Relaxed surfaces of InCuSi2P4 (I-42m)

Miller indices refer to the conventional cell with roughly a = 5.3 Å, c = 10.8 Å. A slab's termination, or an adsorbate's site, needn't be the most stable one. Unless it was free, the lattice is the bulk crystal's, which may come from another functional.

A (001) slab (6 Cu, 6 In, 24 P and 12 Si atoms), relaxed in r2SCAN+rVV10 with the first 20 atoms held:
48
Lattice="5.2895 0 0 0 10.5789 0 0 0 30.9635" pbc="T T F"
Cu 0 0 12.711
In 2.645 2.645 12.711
Cu 0 5.289 12.711
In 2.645 7.934 12.711
P 1.212 1.212 14.173
P 4.078 4.078 14.173
P 1.212 6.501 14.173
P 4.078 9.367 14.173
Si 2.645 0 15.482
Si 0 2.645 15.482
Si 2.645 5.289 15.482
Si 0 7.934 15.482
P 3.856 1.433 16.791
P 1.433 3.856 16.791
P 3.856 6.723 16.791
P 1.433 9.146 16.791
In 0 0 18.252
Cu 2.645 2.645 18.252
In 0 5.289 18.252
Cu 2.645 7.934 18.252
In 1.107 10.085 6.85
Cu 2.568 8.018 8.038
P 1.113 6.441 8.482
P 3.456 3.446 8.587
P 4.142 9.424 8.592
P 1.815 1.795 8.712
Si 2.506 5.24 9.871
Si 0.021 7.882 9.883
Si 2.785 0.066 9.992
Si 5.255 2.668 9.953
P 4.017 6.459 11.187
P 1.247 9.385 11.205
P 4.168 1.234 11.324
P 1.146 4.087 11.279
P 3.766 9.169 19.64
P 1.498 1.443 19.685
P 3.916 3.815 19.776
P 1.396 6.742 19.758
Si 2.679 0.026 21.011
Si 5.148 8.002 20.972
Si 0.138 2.596 21.093
Si 2.622 5.239 21.08
P 0.83 9.731 22.251
P 4.477 0.803 22.377
P 3.79 6.781 22.372
P 1.53 3.799 22.481
Cu 0.075 5.376 22.925
In 1.537 7.443 24.114

A (102) slab (6 Cu, 6 In, 24 P and 12 Si atoms), relaxed in r2SCAN+rVV10:
48
Lattice="5.2895 0 0 0 15.321 0 0 0 24.1707" pbc="T T F"
P 1.355 13.233 6.864
P 0.98 5.765 6.955
P 1.504 2.191 7.244
P 1.541 9.705 7.337
In 0.283 15.311 7.624
Cu 0.393 7.797 7.707
Si 0.409 11.545 7.849
Si 0.233 3.961 7.885
In 2.509 6.008 8.959
Cu 2.367 13.453 9
P 3.819 11.677 9.113
Si 2.555 1.965 9.235
P 3.725 0.007 9.321
P 3.833 3.842 9.293
P 4.098 7.951 9.251
Si 2.665 9.694 9.263
P 1.063 2.068 10.954
Cu 5.265 4.065 11.024
Si 5.152 0.125 11.149
P 1.337 13.715 11.061
P 1.232 5.933 11.176
Si 5.275 7.834 11.198
P 1.41 9.636 11.234
In 5.2 11.653 11.219
P 4.054 4.215 12.937
In 2.556 2.197 12.952
Si 2.63 6.016 12.973
P 3.877 7.918 12.995
Si 2.507 13.725 13.022
P 3.982 0.136 13.109
Cu 2.62 9.786 13.147
P 3.708 11.783 13.216
P 1.081 13.843 14.85
Si 0.02 4.157 14.908
P 1.454 5.9 14.919
P 1.189 10.009 14.878
Si 5.2 11.886 14.935
P 1.174 2.174 15.058
Cu 5.011 0.397 15.17
In 5.154 7.843 15.212
Si 3.053 2.306 16.321
Si 2.878 9.89 16.286
Cu 3.038 6.054 16.464
In 2.928 13.861 16.547
P 4.186 4.146 16.834
P 4.149 11.66 16.927
P 3.625 8.086 17.215
P 4 0.618 17.307

A (001) slab (3 Cu, 3 In, 12 P and 6 Si atoms), relaxed in r2SCAN+rVV10 with the first 8 atoms held:
24
Lattice="5.2895 0 0 0 5.2895 0 0 0 29.502" pbc="T T F"
P 3.856 1.433 12.711
P 1.433 3.856 12.711
Si 2.645 0 14.02
Si 0 2.645 14.02
P 1.212 1.212 15.329
P 4.078 4.078 15.329
Cu 0 0 16.791
In 2.645 2.645 16.791
P 4.467 0.822 7.186
P 0.826 4.464 7.185
Si 0.001 2.643 8.48
Si 2.646 5.288 8.48
P 1.503 1.501 9.798
P 3.789 3.786 9.798
In 0 0 11.192
Cu 2.645 2.645 11.311
P 1.223 4.066 18.24
P 4.063 1.227 18.271
Si 0.024 2.659 19.575
Si 2.631 5.265 19.575
P 1.208 1.207 20.915
P 4.083 4.082 20.915
Cu 2.729 2.561 21.565
In 4.46 0.83 22.72

A (110) slab (3 Cu, 3 In, 12 P and 6 Si atoms), relaxed in r2SCAN+rVV10 with the first 8 atoms held:
24
Lattice="6.6853 0 0 -2.5003 6.2002 0 0 0 23.8472" pbc="T T F"
P 5.474 0.818 10.91
Si 3.343 0 11.067
Si -1.25 3.1 11.067
P 0.881 3.918 11.224
In 0 0 12.937
P 2.345 0.862 12.937
Cu 2.093 3.1 12.937
P 4.263 3.703 12.937
P 5.46 0.827 6.865
P 0.935 3.881 6.982
Si -0.832 2.765 7.906
Si 1.31 5.938 7.906
Cu 6.456 0.155 8.937
P 2.164 0.545 9.205
In 2.132 3.073 9.157
P 4.489 3.989 9.205
P 0.854 3.936 14.653
Si 3.289 0.016 14.84
Si 5.4 3.144 14.84
P 5.431 0.847 14.97
Cu -2.237 6.022 16.198
In 2.378 2.907 16.304
P 2.319 0.449 16.78
P 4.636 3.882 16.78

A (103) slab (8 Cu, 8 In, 32 P and 16 Si atoms), relaxed in r2SCAN+rVV10 with the first 22 atoms held:
64
Lattice="10.0325 0 0 2.7888 10.2047 0 0 0 26.4545" pbc="T T F"
P 2.37 3.58 11.208
P 3.764 8.682 11.208
Cu 4.455 4.266 11.713
Cu 5.849 9.368 11.713
P 5.901 2.615 12.217
P 7.295 7.717 12.217
Si 8.077 3.276 12.47
Si 9.471 8.379 12.47
P 9.38 1.434 12.85
P 10.775 6.537 12.85
In 1.666 2.286 13.227
In 3.06 7.389 13.227
P 3.229 0.374 13.605
P 4.623 5.476 13.605
Si 5.288 1.297 13.984
Si 6.682 6.399 13.984
P 8.219 4.723 14.237
P 9.614 9.825 14.237
Cu 8.91 0.307 14.742
Cu 10.304 5.409 14.742
P 1.718 3.758 15.246
P 3.112 8.86 15.246
In 12.068 9.408 7.516
P 4.428 8.084 7.573
P 6.234 2.661 7.952
P 2.549 4.102 7.966
P 8.012 7.787 7.969
Si 6.257 8.957 8.479
Si 4.731 4.057 8.678
Cu 10.16 7.96 8.722
Cu 8.218 2.841 8.999
P 11.686 6.098 9.007
P 9.943 1.352 9.053
Si 1.985 2.28 9.424
Si 3.658 7.226 9.479
P 3.476 0.54 9.801
In 5.943 1.208 10.045
In 7.513 6.411 10.015
P 5.109 5.657 10.094
P 10.246 9.344 10.511
P 8.828 4.329 10.568
Si 9.477 0.154 10.942
Si 10.881 5.202 10.987
Si 3.857 4.387 15.491
Si 5.26 9.55 15.512
P 5.241 2.629 15.865
P 6.474 7.646 15.912
In 7.526 3.609 16.444
P 10.453 6.94 16.367
In 8.728 8.784 16.434
P 9.245 1.713 16.651
Si 1.358 2.435 17.009
Si 2.49 7.505 16.982
P 2.653 0.596 17.404
Cu 4.834 1.12 17.428
P 3.532 5.461 17.536
Si 9.945 5.388 17.796
Cu 6.643 6.628 17.854
Si 8.466 0.113 17.978
P 1.775 4.272 18.479
P 9.157 10.16 18.517
P 7.965 4.972 18.571
In 5.106 8.531 18.914
P 2.386 8.65 18.884
